Relaxed structures: amorphous SiO2/HfO2 with an oxide layer of 50% Ba and 50% Ti

Each slab has the added oxide between SiO2 below and HfO2 above. Learned potentials melted, quenched and relaxed it. DFT then relaxed only its middle, for up to 12 steps.

A slab (Ba4Hf24O108Si24Ti4), relaxed in r2SCAN:
164
Lattice="10.5 0 0 0 10.5 0 0 0 29" pbc="T T F"
O 7.549 8.555 5.057
O 9.002 6.321 5.238
O 10.416 8.448 5.194
O 5.518 10.246 5.401
O 6.22 2.295 5.589
Si 8.935 7.883 5.598
O 3.552 1.296 5.699
O 8.865 1.651 5.782
O 2.268 9.375 5.81
O 0.997 1.225 5.927
O 2.024 6.709 5.851
O 8.237 4.099 6.048
O 0.493 4.634 5.997
Si 5.123 1.172 6.079
Si 1.264 8.144 6.098
Si 6.49 9.203 6.136
Si 2.34 0.419 6.333
Si 7.66 2.62 6.301
Si 9.44 5.14 6.267
Si 1.809 5.321 6.717
Si 10.136 1.412 6.752
O 3.163 4.462 7.019
O 5.609 8.139 6.991
O 8.773 8.165 7.207
O 7.305 10.165 7.184
O 9.89 0.076 7.63
O 0.75 8.021 7.647
O 5.156 1.197 7.717
O 9.471 5.821 7.744
O 10.246 2.674 7.78
O 2.434 0.303 7.943
O 7.465 2.416 7.905
Si 8.641 9.618 7.909
O 1.423 5.681 8.27
O 5.323 3.706 8.417
Si 4.047 4.688 8.411
O 4.529 6.225 8.423
Si 0.167 6.698 8.443
Si 5.025 7.752 8.467
Si 6.013 2.256 8.614
O 3.753 8.69 8.884
Si 2.669 9.806 9.161
Si 10.369 2.943 9.409
O 8.635 9.309 9.479
O 6.13 8.005 9.564
O 1.415 2.645 9.844
O 3.352 4.364 9.839
O 10.178 7.209 9.86
O 10.031 4.428 10.019
O 6.077 1.778 10.114
O 9.396 1.915 10.209
Si 9.168 8.251 10.616
O 2.085 9.822 10.565
Si 2.371 3.527 10.83
Si 6.342 8.323 11.161
O 6.594 9.94 11.279
O 7.851 7.691 11.386
Si 6.402 1.009 11.489
O 10.141 9.029 11.598
O 1.507 4.624 11.666
Si 10.34 4.787 11.66
Si 9.238 2.015 11.839
O 3.111 2.558 11.872
O 5.161 7.85 12.083
O 7.702 1.645 12.195
Ba 2.576 7.684 12.237
O 9.624 3.484 12.356
O 9.988 6.121 12.392
O 5.182 1.176 12.5
O 10.226 0.987 12.553
Si 10.332 9.926 12.914
Si 3.939 2.021 13.177
O 1.35 9.641 13.396
O 4.574 3.244 13.995
O 9.307 9.468 14.051
O 3.299 0.913 14.151
Ba 8.364 6.572 14.726
Ba 5.884 10.254 14.765
O 3.405 8.683 14.983
Ti 2.111 10.082 15.025
O 9.431 4.267 15.395
O 8.866 1.178 15.66
Ti 5.106 3.705 15.744
O 3.797 5.23 15.685
O 6.008 7.94 15.793
O 1.191 0.963 15.904
O 6.509 4.753 15.887
Ti 9.607 9.933 15.922
O 0.845 8.955 15.979
O 5.899 1.949 16.111
Hf 4.197 7.12 16.077
Ti 8.786 2.915 16.241
O 8.389 8.748 16.341
Ba 1.327 4.907 17.002
O 2.758 7.307 17.465
O 10.112 2.89 17.591
O 7.79 6.58 17.697
Hf 6.771 8.461 17.737
O 5.129 10.068 17.698
O 7.62 3.219 17.765
O 4.97 3.596 17.756
O 0.008 6.905 17.83
Hf 1.032 1.351 17.885
O 5.224 6.733 17.871
O 10.191 10.172 17.853
O 7.519 10.428 17.888
Hf 6.288 1.47 18.075
Hf 6.536 5.058 18.147
Hf 1.171 8.521 18.16
O 2.341 10.363 18.21
O 2.404 2.682 18.269
O 2.718 5.152 19.281
Hf 9.195 6.671 19.315
Hf 9.086 3.259 19.426
Hf 3.784 3.504 19.402
Hf 3.815 6.798 19.39
O 7.989 8.443 19.409
Hf 3.968 10.012 19.358
Hf 8.905 10.29 19.44
O 7.902 4.947 19.611
O 4.891 1.482 19.652
O 7.809 1.583 19.671
O 2.646 8.411 19.705
O 10.473 1.467 19.787
O 10.38 4.899 19.805
O 5.246 8.47 19.809
O 5.249 5.033 19.851
O 10.463 8.52 19.856
O 4.044 3.238 21.492
O 9.296 3.241 21.482
O 4.045 6.735 21.492
O 9.296 6.733 21.482
O 4.049 10.234 21.49
O 9.299 10.233 21.482
O 1.324 3.229 21.684
O 6.571 3.233 21.687
O 1.324 6.729 21.686
O 6.573 6.732 21.688
O 1.326 10.23 21.681
O 6.574 10.232 21.683
Hf 0.214 1.479 21.966
Hf 5.461 1.482 21.976
Hf 0.21 4.98 21.969
Hf 5.459 4.983 21.977
Hf 0.213 8.478 21.967
Hf 5.462 8.483 21.975
Hf 2.794 3.228 23.076
Hf 8.048 3.233 23.07
Hf 2.796 6.728 23.076
Hf 8.049 6.731 23.071
Hf 2.796 10.228 23.073
Hf 8.05 10.231 23.068
O 4.092 1.482 23.447
O 9.344 1.484 23.436
O 9.342 4.985 23.443
O 4.091 8.481 23.447
O 9.344 8.481 23.438
O 1.649 1.477 23.497
O 6.904 1.481 23.497
O 1.648 4.977 23.499
O 4.089 4.983 23.45
O 6.902 4.982 23.5
O 1.649 8.48 23.498
O 6.903 8.484 23.498

A slab (Ba4Hf24O108Si24Ti4), relaxed in r2SCAN:
164
Lattice="10.5 0 0 0 10.5 0 0 0 29" pbc="T T F"
O 6.747 2.186 5.146
O 5.884 4.93 5.06
O 7.482 9.965 5.212
O 4.007 6.961 5.344
O 6.456 7.503 5.358
O 4.28 2.982 5.509
O 2.395 1.121 5.628
O 2.08 8.963 5.552
Si 5.82 3.424 5.716
O 1.711 3.65 5.712
O 1.597 6.34 5.682
Si 5.43 6.338 5.787
Si 7.099 0.85 6.013
Si 2.645 7.499 6.034
Si 7.484 8.54 6.024
Si 2.865 2.581 6.149
O 9.919 5.189 6.131
O 8.898 7.745 6.071
Si 1.023 4.974 6.323
Si 1.762 10.338 6.383
O 0.201 0.15 6.712
O 5.765 0.5 6.912
O 8.332 1.097 7.032
Si 9.241 6.435 6.961
O 6.34 3.605 7.257
O 5.428 6.012 7.403
O 2.886 7.628 7.638
O 7.07 8.876 7.572
O 3.097 2.569 7.748
O 7.943 5.783 7.652
Si 9.657 0.679 7.843
O 2.472 10.2 7.827
O 1.308 4.886 7.925
Si 6.574 5.019 8.039
O 10.321 6.966 8.082
Si 6.027 9.979 8.163
O 10.076 2.051 8.637
Si 3.154 8.936 8.56
O 4.735 9.194 8.691
Si 0.537 5.79 9.027
O 9.476 10.327 9.244
Si 3.016 2.786 9.313
O 6.621 0.338 9.397
O 6.725 4.596 9.605
Si 10.468 2.995 9.848
O 3.772 4.116 9.842
O 10.103 4.608 9.787
O 3.735 1.485 9.968
O 1.561 2.877 10.008
O 2.567 8.653 10.04
O 1.443 6.467 10.117
Si 9.53 0.481 10.772
Si 6.577 0.126 10.998
O 9.747 2.111 11.013
O 6.909 6.726 10.971
Si 2.648 7.193 11.033
O 4.301 7.228 11.047
Si 6.733 5.115 11.155
O 5.967 9.199 11.323
O 8.109 0.189 11.527
Si 3.806 4.404 11.464
Si 4.049 1.486 11.551
O 0.171 10.239 11.624
O 5.662 1.258 11.736
Si 5.734 7.646 11.65
O 5.297 4.839 11.812
O 2.719 5.509 11.888
O 3.604 2.928 12.191
O 3.252 0.351 12.349
O 7.724 4.479 12.294
O 1.878 7.872 12.316
Ti 1.756 9.718 12.416
Ba 0.282 5.749 13.136
O 5.993 7.436 13.225
Si 7.453 3.822 13.858
O 8.366 2.539 14.08
O 1.313 9.898 14.075
O 5.875 3.652 14.33
Ba 8.953 10.402 14.335
O 3.941 8.734 14.523
Ti 5.968 8.287 14.836
O 6.346 10.033 14.784
Ba 4.639 1.326 14.967
O 7.815 4.954 15.021
O 0.831 7.464 15.043
O 0.935 4.748 15.364
Ti 2.431 8.77 15.36
O 7.872 7.945 15.529
O 5.376 6.822 15.874
Hf 5.882 5.003 15.987
Ti 1.075 6.195 16.336
O 2.818 10.317 16.359
O 9.16 0.786 16.622
Ba 9.34 3.369 16.56
O 2.755 7.302 16.577
O 4.319 3.948 16.735
Hf 8.234 7.323 17.294
O 9.984 6.153 17.354
O 7.025 5.53 17.705
O 6.847 8.918 17.913
O 7.052 1.853 18.002
O 1.647 2.053 18.037
Hf 8.197 0.121 18.117
O 2.021 5.402 18.146
O 9.324 8.824 18.085
Hf 2.723 0.206 18.306
Hf 3.161 3.556 18.341
O 1.534 8.926 18.291
O 4.172 1.624 18.616
Hf 3.023 7.441 18.553
O 4.048 9.262 18.943
O 9.97 3.729 19.247
O 4.809 6.843 19.195
O 9.668 0.436 19.536
O 4.747 3.954 19.483
Hf 5.946 2.101 19.574
Hf 6.216 5.391 19.618
Hf 0.463 5.47 19.617
Hf 5.873 8.724 19.62
Hf 0.462 2.066 19.717
Hf 0.118 8.924 19.663
O 9.888 7.077 19.91
O 6.768 0.136 20.032
O 1.737 0.278 20.123
O 1.918 3.645 20.145
O 7.138 7.17 20.135
O 7.169 3.665 20.166
O 1.925 7.086 20.165
O 0.667 1.933 21.77
O 5.918 1.93 21.772
O 0.663 5.42 21.78
O 5.914 5.42 21.774
O 0.665 8.919 21.769
O 5.916 8.92 21.767
O 3.191 1.923 21.961
O 8.441 1.926 21.968
O 3.188 5.419 21.974
O 8.439 5.423 21.977
O 3.187 8.917 21.958
O 8.438 8.924 21.965
Hf 2.076 0.17 22.247
Hf 7.326 0.174 22.255
Hf 2.071 3.67 22.26
Hf 7.323 3.674 22.262
Hf 2.071 7.167 22.259
Hf 7.323 7.172 22.256
Hf 4.656 8.917 23.346
Hf 4.657 1.92 23.351
Hf 9.911 1.924 23.355
Hf 4.659 5.418 23.357
Hf 9.907 5.422 23.363
Hf 9.907 8.923 23.352
O 0.699 0.174 23.714
O 5.947 0.171 23.719
O 0.699 3.67 23.734
O 5.947 3.672 23.731
O 0.698 7.175 23.731
O 5.947 7.171 23.723
O 3.508 0.168 23.772
O 8.76 0.173 23.783
O 3.508 3.666 23.786
O 8.759 3.672 23.79
O 3.509 7.173 23.783
O 8.758 7.178 23.785

A slab (Ba4Hf24O108Si24Ti4), relaxed in r2SCAN:
164
Lattice="10.5 0 0 0 10.5 0 0 0 29" pbc="T T F"
O 0.84 8.941 5.048
O 9.098 7.178 5.291
O 3.725 9.862 5.312
O 5.346 7.885 5.367
O 6.382 10.398 5.502
O 1.665 0.791 5.615
O 8.989 4.465 5.553
O 8.192 1.866 5.708
O 4.191 5.452 5.744
O 2.261 3.598 5.78
O 6.791 5.821 5.768
Si 9.937 8.491 5.827
Si 2.143 9.735 5.753
Si 5.168 9.394 5.935
O 8.937 9.77 5.917
Si 8.383 5.905 6.037
Si 7.77 0.373 6.216
Si 5.375 6.476 6.166
Si 1.586 2.216 6.377
Si 9.028 3.075 6.405
O 0.037 2.566 6.583
Si 2.922 4.879 6.571
O 1.899 6.135 6.81
O 2.336 8.826 7.114
O 10.449 7.977 7.282
Si 1.474 7.513 7.59
O 5.347 9.317 7.564
O 8.534 5.994 7.663
O 7.542 0.557 7.812
O 2.355 1.893 7.764
O 5.153 6.781 7.763
O 8.458 3.424 7.903
O 3.437 4.273 8.002
Si 5.214 8.133 8.678
Si 2.932 2.97 8.817
Si 8.52 4.809 8.773
O 1.459 7.304 9.209
Si 7.527 0.619 9.427
O 3.916 8.563 9.536
O 9.112 0.482 9.74
O 4.243 2.532 9.692
O 9.851 4.813 9.694
O 7.253 5.042 9.716
O 6.404 7.745 9.69
O 6.833 2.012 9.912
O 1.766 3.345 9.86
O 6.703 10.059 10.325
Si 5.515 2.464 10.733
Si 1.058 7.75 10.723
O 0.279 9.173 10.775
Si 10.033 0.115 11.002
O 0.584 1.334 11.139
Si 6.553 8.577 11.084
Si 3.672 8.942 11.09
Si 1.321 2.737 11.279
Si 6.977 5.119 11.315
Si 9.994 5.094 11.278
O 3.128 10.439 11.33
O 5.921 3.852 11.503
O 0.235 6.539 11.457
O 2.479 7.898 11.562
O 7.934 8.387 11.903
O 5.082 8.697 11.857
O 5.057 1.527 11.974
O 0.44 3.934 11.973
O 8.526 4.995 11.974
O 6.231 6.336 11.973
O 2.612 2.464 12.229
O 9.125 0.169 12.332
Si 3.568 1.075 12.445
Ba 4.038 5.592 13.09
Si 8.469 9.383 13.104
O 3.308 0.616 13.924
O 7.136 9.704 13.945
O 9.705 8.788 13.965
Ba 1.51 2.369 14.973
O 2.888 6.721 15.056
O 3.427 4.148 15.183
O 8.179 3.342 15.317
Ba 9.153 5.975 15.303
Ba 3.04 9.212 15.663
O 8.679 0.39 15.785
Ti 9.911 9.338 15.815
Ti 6.962 9.582 15.793
O 5.644 8.298 16.099
O 8.301 8.333 16.085
O 0.737 0.235 16.16
O 0.89 4.57 16.163
Ti 2.713 5.403 16.194
O 6.253 0.845 16.31
O 0.482 7.9 16.252
Ti 7.984 2.011 16.35
O 4.201 5.654 17.629
O 9.578 2.402 17.679
O 9.65 5.969 17.913
O 1.657 2.463 17.963
O 4.471 2.532 18.003
O 7.011 2.651 17.981
O 1.718 6.015 18.021
O 6.806 5.979 17.988
O 6.973 9.523 18.039
O 9.741 9.47 17.964
O 4.443 9.636 17.973
Hf 5.733 7.823 18.094
O 1.761 9.422 18.139
Hf 0.47 0.686 18.199
Hf 0.408 4.23 18.167
Hf 5.618 0.795 18.303
Hf 0.42 7.713 18.309
Hf 5.57 4.247 18.38
Hf 3.029 2.478 19.513
Hf 8.355 2.489 19.535
Hf 3.054 5.979 19.531
Hf 8.262 5.994 19.469
O 4.225 7.65 19.479
Hf 8.348 9.48 19.524
O 9.431 4.196 19.645
Hf 3.123 9.494 19.557
O 9.464 0.769 19.679
O 9.433 7.717 19.746
O 4.175 0.785 19.822
O 4.213 4.277 19.848
O 1.67 0.761 19.941
O 6.92 0.803 19.93
O 1.651 4.238 19.895
O 6.925 7.76 19.906
O 6.9 4.262 19.971
O 1.708 7.681 20.002
O 2.813 2.493 21.636
O 8.062 2.504 21.627
O 2.815 5.999 21.634
O 8.065 5.99 21.627
O 2.812 9.495 21.635
O 8.06 9.492 21.626
O 0.288 2.497 21.822
O 5.536 2.497 21.822
O 0.291 5.998 21.826
O 5.538 5.996 21.82
O 0.285 9.497 21.821
O 5.534 9.497 21.823
Hf 1.405 0.747 22.117
Hf 6.651 0.747 22.11
Hf 1.408 4.247 22.118
Hf 6.659 4.247 22.113
Hf 1.407 7.748 22.119
Hf 6.654 7.747 22.109
Hf 4.073 2.495 23.218
Hf 9.32 2.496 23.211
Hf 4.075 5.995 23.215
Hf 9.32 5.994 23.213
Hf 4.07 9.495 23.218
Hf 9.318 9.495 23.21
O 2.779 0.745 23.589
O 5.221 0.746 23.642
O 8.028 0.748 23.575
O 10.468 0.746 23.639
O 2.784 4.248 23.587
O 5.226 4.246 23.64
O 8.031 4.248 23.588
O 10.473 4.245 23.641
O 2.781 7.748 23.591
O 5.224 7.745 23.639
O 8.029 7.744 23.579
O 10.47 7.748 23.643

A slab (Ba4Hf24O108Si24Ti4), relaxed in r2SCAN:
164
Lattice="10.5 0 0 0 10.5 0 0 0 29" pbc="T T F"
O 9.739 0.756 5.03
O 1.187 9.284 5.159
O 8.251 6.157 5.441
O 9.006 8.667 5.357
O 8.738 3.546 5.457
Si 10.173 9.781 5.616
O 2.245 6.961 5.816
O 3.973 8.956 5.759
O 6.047 0.08 5.875
Si 9.345 2.083 5.94
O 5.645 2.652 5.966
O 3.972 4.904 5.965
O 6.487 8.022 6.028
Si 2.411 8.58 6.031
Si 8.047 7.609 6.155
Si 8.325 4.835 6.378
Si 5.438 9.182 6.434
O 3.032 2.526 6.484
O 0.265 2.458 6.606
Si 4.377 3.445 6.598
Si 6.451 1.424 6.678
Si 2.793 5.747 6.745
O 8.058 1.578 6.801
Si 1.647 2.975 7.239
O 1.712 4.614 7.216
O 6.914 4.845 7.225
O 10.213 9.863 7.237
O 9.506 5.06 7.491
O 2.159 9.079 7.567
O 8.411 7.379 7.763
O 3.34 6.514 8.057
O 5.422 9.258 8.077
O 5.941 1.275 8.211
O 4.755 3.789 8.158
O 0.404 7.352 8.16
Si 0.667 8.96 8.181
Si 9.608 6.411 8.389
Si 6.05 4.673 8.606
O 1.731 2.239 8.668
Si 5.808 10.452 9.128
O 5.431 5.905 9.419
O 7.093 3.903 9.558
Si 3.829 6.238 9.565
O 0.662 9.329 9.729
O 7.275 9.982 9.656
O 10.416 3.531 9.921
O 2.726 5.118 9.991
O 9.453 6.009 9.951
Si 1.121 2.457 10.144
O 4.978 0.471 10.454
O 8.302 1.752 10.553
O 0.569 1.128 10.81
O 3.838 7.27 10.815
Si 7.955 0.208 10.918
Si 7.494 3.116 10.889
Si 9.884 4.733 10.861
Si 0.291 10.085 11.084
O 2.139 3.027 11.286
O 9.223 9.885 11.416
Si 2.226 4.637 11.456
O 6.139 2.675 11.662
O 8.548 4.162 11.662
O 0.667 5.118 11.801
Si 5.499 1.146 11.903
O 6.888 0.24 12.141
Si 3.798 6.81 12.411
O 1.033 9.587 12.383
O 3.327 5.199 12.48
O 2.454 7.48 13.019
O 4.635 1.094 13.195
O 5.087 7.041 13.292
Si 1.837 8.871 13.568
O 3.102 9.735 14.001
Ba 7.159 5.688 14.293
Ba 7.296 10.075 14.683
O 0.963 8.433 14.848
Ti 3.683 0.772 14.978
O 8.447 1.951 15
O 3.268 2.636 15.02
O 8.677 7.653 15.007
O 5.907 3.221 15.443
Ba 0.497 2.731 15.488
Ba 3.748 7.665 15.682
O 5.082 0.076 15.946
Ti 4.062 4.045 15.89
O 2.48 5.075 16.027
Ti 9.991 8.261 15.986
O 2.195 0.488 16.052
O 8.714 4.414 16.085
O 5.222 5.557 16.074
O 9.271 9.955 16.146
Ti 7.504 2.883 16.162
O 10.309 6.854 17.336
O 7.347 1.45 17.572
O 0.202 1.419 17.765
O 3.896 3.931 17.79
O 7.259 6.576 17.782
O 7.14 4.02 17.942
O 0.337 4.188 17.898
O 3.73 9.243 17.857
O 0.352 9.322 17.892
O 7.2 9.397 17.889
O 3.78 1.291 17.977
Hf 8.953 5.343 17.967
O 3.78 6.517 18.018
Hf 5.446 0.094 18.088
Hf 9.028 0.11 18.076
Hf 2.005 0.186 18.074
Hf 2.112 5.267 18.078
Hf 5.58 5.461 18.207
Hf 0.227 2.741 19.383
Hf 7.278 2.696 19.444
O 1.802 6.809 19.378
Hf 0.18 7.977 19.378
Hf 3.712 8.002 19.434
Hf 7.276 7.98 19.363
Hf 3.804 2.656 19.451
O 1.95 1.617 19.6
O 5.619 1.552 19.58
O 8.991 1.59 19.597
O 9.014 6.827 19.573
O 5.563 6.889 19.666
O 2.149 4.121 19.788
O 9.002 4.14 19.761
O 2.042 9.359 19.85
O 5.434 9.39 19.812
O 9.008 9.393 19.783
O 5.458 4.127 19.862
O 0.241 2.992 21.506
O 3.766 2.992 21.508
O 7.254 2.99 21.511
O 0.256 8.242 21.504
O 3.775 8.244 21.501
O 7.265 8.241 21.506
O 0.256 0.27 21.697
O 3.761 0.271 21.695
O 7.259 0.271 21.704
O 0.258 5.517 21.704
O 3.763 5.519 21.705
O 7.259 5.52 21.71
Hf 2.008 4.411 21.988
Hf 5.511 4.406 21.997
Hf 9.005 4.405 21.995
Hf 2.01 9.661 21.981
Hf 5.512 9.657 21.985
Hf 9.007 9.656 21.988
Hf 0.253 1.743 23.089
Hf 3.758 1.742 23.09
Hf 7.255 1.743 23.097
Hf 0.262 6.995 23.09
Hf 3.766 6.997 23.089
Hf 7.264 6.997 23.096
O 2.006 0.602 23.507
O 5.503 0.597 23.512
O 9.008 0.597 23.515
O 2 3.042 23.456
O 5.505 3.039 23.474
O 8.999 3.04 23.472
O 9.014 5.849 23.518
O 2.012 5.855 23.513
O 5.511 5.851 23.521
O 2.017 8.295 23.453
O 5.516 8.293 23.465
O 9.012 8.292 23.467

A slab (Ba4Hf24O108Si24Ti4), relaxed in r2SCAN:
164
Lattice="10.5 0 0 0 10.5 0 0 0 29" pbc="T T F"
O 8.508 2.124 5.227
O 8 7.351 5.238
O 0.157 7.94 5.194
O 2.84 7.321 5.277
O 0.565 1.267 5.381
O 5.411 6.386 5.442
O 2.162 9.77 5.391
O 5.884 2.443 5.466
O 3.276 1.653 5.598
O 7.429 4.682 5.595
O 9.048 9.944 5.593
Si 1.643 8.293 5.774
Si 9.2 8.319 5.844
Si 9.534 1 5.86
Si 7.337 3.072 5.9
Si 6.974 6.236 5.913
Si 1.981 0.748 6.007
Si 3.934 6.487 6.136
Si 4.66 1.943 6.416
O 3.195 5.057 6.361
O 4.979 0.571 7.232
O 9.196 7.953 7.447
O 1.437 8.235 7.371
O 9.583 1.3 7.463
O 7.467 2.858 7.508
O 4.41 3.12 7.505
O 7.012 6.582 7.515
Si 3.121 4.091 7.649
O 4.149 7.168 7.578
O 1.915 0.639 7.652
O 1.792 3.168 7.781
O 7.395 0.229 8.078
Si 8.22 1.629 8.267
Si 5.835 0.018 8.485
Si 8.152 7.243 8.475
Si 1.863 1.843 8.744
O 5.507 8.994 8.733
Si 1.652 8.236 8.942
Si 4.572 7.736 9.023
O 3.161 4.677 9.206
O 8.827 5.978 9.192
O 0.973 6.911 9.6
O 3.15 8.27 9.585
O 0.904 9.511 9.575
O 3.096 1.434 9.68
O 0.577 1.966 9.69
O 7.914 8.306 9.693
O 5.699 0.954 9.836
O 8.458 1.809 9.828
O 5.343 6.751 10.037
Si 9.777 2.419 10.52
O 9.547 3.979 10.462
Si 8.835 5.387 10.678
Si 3.169 4.425 10.823
Si 0.608 9.71 11.134
Si 0.948 6.621 11.185
Si 8.085 8.922 11.238
Si 2.923 1.351 11.29
O 4.69 4.603 11.325
O 7.313 5.323 11.269
O 9.517 9.836 11.294
Si 5.74 5.887 11.385
Si 5.888 0.736 11.454
O 2.706 2.996 11.549
O 2.19 5.595 11.513
O 6.77 9.87 11.521
O 10.011 6.058 11.636
O 1.666 0.337 11.696
O 4.264 0.7 11.939
O 1.029 8.191 11.903
O 9.957 1.938 12.008
O 8.218 7.813 12.324
O 6.523 1.758 12.531
O 5.479 6.549 12.794
Ti 9.911 2.091 13.789
Ti 0.877 8.276 13.993
O 8.61 3.304 14.183
Ba 3.682 5.151 14.222
Ba 7.668 6.334 14.189
Ti 6.922 2.478 14.271
O 1.451 6.725 14.338
O 9.418 0.509 14.372
O 1.135 2.306 14.391
O 2.042 9.657 14.386
O 5.915 3.819 14.568
O 9.931 8.372 15.064
Ti 1.764 0.795 15.248
O 7.138 8.726 15.191
Ba 4.806 9.477 15.215
O 7.033 1.276 15.724
O 3.994 7.045 15.777
Hf 8.598 9.742 15.79
O 3.348 1.26 15.964
O 0.704 0.459 16.603
Ba 0.184 6.736 17.072
O 8.337 5.6 17.487
O 8.767 0.382 17.567
O 2.125 8.441 17.571
O 8.553 8.367 17.59
O 5.3 0.479 17.688
O 8.822 2.895 17.713
O 5.383 2.995 17.693
Hf 3.7 7.104 17.665
O 1.758 2.699 17.824
O 5.455 8.34 17.753
Hf 7.046 1.622 17.852
Hf 3.717 1.808 17.895
Hf 10.433 1.687 18.035
O 2.527 5.521 18.097
O 5.272 5.802 18.113
Hf 7.028 6.912 18.232
O 3.32 0.283 19.175
Hf 8.798 4.375 19.163
O 0.046 5.309 19.169
Hf 8.857 9.509 19.244
O 0.167 0.185 19.305
Hf 1.691 4.174 19.272
Hf 5.506 4.232 19.306
Hf 1.791 9.342 19.292
Hf 5.288 9.645 19.254
O 7.095 0.22 19.397
O 7.077 2.928 19.647
O 3.645 3.192 19.66
O 7.157 5.504 19.726
O 0.06 8.223 19.71
O 3.619 8.196 19.733
O 0.017 2.872 19.753
O 7.118 8.224 19.783
O 1.838 4.115 21.393
O 5.335 4.122 21.391
O 8.837 4.116 21.388
O 1.839 9.363 21.392
O 5.336 9.371 21.389
O 8.833 9.367 21.39
O 1.836 1.586 21.585
O 5.335 1.594 21.583
O 8.837 1.589 21.585
O 1.836 6.836 21.586
O 5.336 6.844 21.59
O 8.836 6.839 21.58
Hf 0.087 2.703 21.875
Hf 3.585 2.706 21.874
Hf 7.087 2.707 21.872
Hf 0.087 7.952 21.872
Hf 3.584 7.955 21.876
Hf 7.087 7.957 21.872
Hf 1.835 0.117 22.977
Hf 5.335 0.12 22.973
Hf 8.835 0.118 22.974
Hf 1.835 5.366 22.978
Hf 5.335 5.37 22.977
Hf 8.835 5.369 22.972
O 0.086 4.073 23.346
O 3.587 4.074 23.349
O 7.086 4.075 23.346
O 0.084 9.323 23.343
O 3.587 9.324 23.35
O 7.086 9.325 23.348
O 0.086 1.264 23.404
O 3.585 1.266 23.401
O 7.085 1.268 23.398
O 0.083 6.515 23.401
O 3.584 6.516 23.404
O 7.089 6.517 23.399

A slab (Ba4Hf24O108Si24Ti4), relaxed in r2SCAN:
164
Lattice="10.5 0 0 0 10.5 0 0 0 30" pbc="T T F"
O 2.934 7.616 5.392
O 2.021 5.082 5.546
O 2.283 10.496 5.76
O 10.009 3.853 5.911
O 4.697 5.555 5.95
Si 3.159 6.142 6.076
O 1.854 2.555 6.166
O 7.084 4.106 6.167
Si 1.091 3.98 6.344
Si 2.674 8.983 6.274
O 6.705 0.15 6.525
Si 2.622 1.268 6.744
O 4.266 1.364 6.732
O 9.384 10.019 6.721
Si 8.585 3.684 6.758
Si 6.032 5.204 6.84
O 4.204 9.258 6.852
Si 5.177 0.056 7.131
O 8.49 2.088 7.101
O 6.965 6.523 7.094
O 1.292 8.655 7.106
Si 8.154 0.487 7.252
O 9.471 7.399 7.324
Si 10.236 8.835 7.517
O 2.877 6.383 7.663
O 1.141 4.42 7.91
O 8.774 4.814 7.938
Si 8.352 6.4 7.956
O 2.164 1.002 8.304
O 5.543 4.683 8.314
Si 2.068 5.465 8.727
O 5.476 10.496 8.694
O 8.065 0.122 8.83
O 10.206 9.215 9.098
O 3.26 4.478 9.446
O 5.665 2.607 9.545
O 8.009 6.688 9.476
Si 4.857 4.068 9.618
Si 2.225 1.073 9.9
Si 5.23 1.083 9.892
O 1.207 6.145 9.913
Si 9.02 9.948 9.956
O 3.715 1.466 10.286
O 1.214 2.139 10.529
O 2.028 10.109 10.556
O 8.082 9.005 10.862
O 9.661 0.38 11.106
O 5.337 4.62 11.068
Ti 8.087 7.26 11.139
O 5.864 0.365 11.181
Si 0.521 5.777 11.367
O 0.078 4.225 11.472
O 9.73 6.692 11.671
Si 0.987 2.937 11.939
O 6.577 6.737 11.931
O 2.768 8.217 12.099
Si 2.379 9.764 12.098
Si 5.572 5.576 12.363
O 1.544 6.01 12.581
O 3.621 0.101 12.71
Si 5.274 0.194 12.701
Si 10.148 0.418 12.66
O 2.25 3.221 12.807
O 10.421 2.023 12.854
O 4.148 6.135 12.856
O 1.008 10.073 12.931
Si 2.773 6.921 13.037
O 5.827 9.256 13.246
O 5.715 1.488 13.503
Ba 7.872 2.808 13.56
O 6.184 4.79 13.624
O 8.991 0.019 13.712
Ba 4.045 3.087 14.45
O 2.561 7.302 14.587
Si 6.193 8.74 14.741
O 6.954 7.325 14.826
O 8.663 5.012 15.248
Si 8.629 0.014 15.379
O 7.052 9.96 15.443
Ti 7.001 5.481 15.485
O 4.814 8.815 15.662
O 8.606 1.58 15.787
O 6.259 3.775 15.937
Ti 3.322 7.388 16.245
O 9.582 9.536 16.177
O 4.984 6.244 16.37
O 4.875 1.283 16.455
Ba 10.253 7.252 16.52
Ba 10.269 3.179 16.828
O 2.463 5.791 16.877
O 2.158 8.579 16.992
Hf 5.332 10.046 17.32
Hf 5.97 2.615 17.471
O 7.33 5.828 17.483
O 6.794 8.518 17.675
Ti 5.714 6.796 17.906
O 6.786 0.79 18.222
O 4.356 8.189 18.206
O 4.418 3.131 18.566
O 7.589 3.364 18.648
O 4.01 0.063 18.786
Hf 2.681 5.251 18.786
O 1.87 3.383 18.867
O 10.042 4.764 18.904
O 1.579 6.974 19.005
Hf 2.457 8.948 18.995
O 1.612 0.274 19.148
O 10.117 2.032 19.097
O 4.494 5.926 19.243
Hf 7.758 8.679 19.348
Hf 3.136 1.785 19.433
Hf 8.111 5.248 19.449
O 9.182 7.246 19.41
Hf 8.173 1.613 19.541
O 6.72 6.876 19.691
O 8.969 10.209 19.738
Hf 0.32 3.554 20.479
O 0.655 8.821 20.504
Hf 0.349 6.849 20.609
O 6.242 9.271 20.578
Hf 0.224 0.297 20.669
O 1.8 5.215 20.796
Hf 5.081 7.391 20.816
O 3.209 8.36 20.858
O 1.663 1.946 20.988
O 6.968 1.379 21.087
O 7.061 4.529 21.127
O 4.252 1.776 21.155
O 9.508 5.251 21.225
O 9.467 2.015 21.315
Hf 5.48 0.209 21.938
O 4.465 5.845 22.009
Hf 5.512 3.729 22.198
O 6.873 7.139 22.275
O 4.878 8.581 22.544
O 1.351 10.389 22.542
O 0.987 3.745 22.668
O 1.205 7.005 22.682
O 9.362 10.364 22.666
Hf 2.563 1.753 22.805
Hf 8.202 5.433 22.922
O 9.248 7.223 22.92
Hf 8.168 1.61 22.957
O 3.611 3.571 22.957
Hf 2.505 5.366 22.982
Hf 2.794 8.79 22.991
O 3.79 0.214 23.229
O 8.857 3.529 23.161
O 6.861 0.026 23.325
O 6.224 2.341 23.26
Hf 7.864 8.733 23.327
O 6.293 4.946 23.702
Hf 5.419 6.81 23.781
O 3.424 6.956 24.043
Hf 0.17 10.463 24.255
Hf 10.494 3.578 24.362
Hf 0.108 7.116 24.381
O 1.382 1.795 24.467
O 9.378 1.613 24.649
O 1.463 8.841 24.621
O 1.374 5.22 24.69
O 9.398 5.404 24.702
O 6.694 7.936 24.732
O 9.436 8.873 24.806
